Relaxed structures: Fm-3m Pt(100) on P212121 BaSiO3(001)

10 cells of Pt(100) on 3 of BaSiO3(001), with [011] along [010]; the film is strained by +0.2% and −1.5% in the plane and +1.1% along its normal. The learned potential PET-MAD placed the film on the substrate, for up to three pairs of terminations. DFT then relaxed up to 6 Å on each side of the interface, with the rest of the substrate held and the rest of the film rigid, and the same atoms of each slab alone.

The strained slab of Fm-3m Pt(100) alone (Pt60), relaxed in r2SCAN+rVV10:
60
Lattice="0 5.5765 0 -13.7083 0 0 0 0 23.04" pbc="T T F"
Pt -13.428 0.713 6.638
Pt -10.686 0.713 6.638
Pt -7.944 0.713 6.638
Pt -5.203 0.713 6.638
Pt -2.461 0.713 6.638
Pt -13.428 3.501 6.638
Pt -10.686 3.501 6.638
Pt -7.944 3.502 6.638
Pt -5.203 3.501 6.638
Pt -2.461 3.501 6.638
Pt -12.057 2.106 8.564
Pt -9.315 2.107 8.564
Pt -6.574 2.107 8.565
Pt -3.832 2.106 8.565
Pt -1.09 2.106 8.565
Pt -12.057 4.895 8.564
Pt -9.315 4.895 8.564
Pt -6.574 4.895 8.565
Pt -3.832 4.895 8.565
Pt -1.09 4.895 8.564
Pt -13.428 0.711 10.529
Pt -10.687 0.711 10.529
Pt -7.945 0.711 10.529
Pt -5.203 0.711 10.529
Pt -2.462 0.711 10.529
Pt -13.428 3.499 10.529
Pt -10.687 3.499 10.529
Pt -7.945 3.5 10.529
Pt -5.203 3.5 10.529
Pt -2.462 3.499 10.529
Pt -12.057 2.104 12.506
Pt -9.316 2.104 12.506
Pt -6.574 2.104 12.506
Pt -3.832 2.104 12.506
Pt -1.091 2.104 12.506
Pt -12.057 4.893 12.506
Pt -9.316 4.893 12.506
Pt -6.574 4.893 12.506
Pt -3.832 4.893 12.506
Pt -1.091 4.893 12.506
Pt -13.428 0.71 14.487
Pt -10.686 0.71 14.487
Pt -7.945 0.71 14.487
Pt -5.203 0.71 14.487
Pt -2.461 0.71 14.487
Pt -13.428 3.498 14.487
Pt -10.686 3.498 14.487
Pt -7.945 3.498 14.487
Pt -5.203 3.498 14.487
Pt -2.461 3.498 14.487
Pt -12.056 2.106 16.418
Pt -9.315 2.106 16.418
Pt -6.573 2.106 16.418
Pt -3.831 2.106 16.418
Pt -1.09 2.106 16.418
Pt -12.056 4.895 16.418
Pt -9.315 4.895 16.418
Pt -6.573 4.895 16.418
Pt -3.831 4.895 16.418
Pt -1.09 4.895 16.418
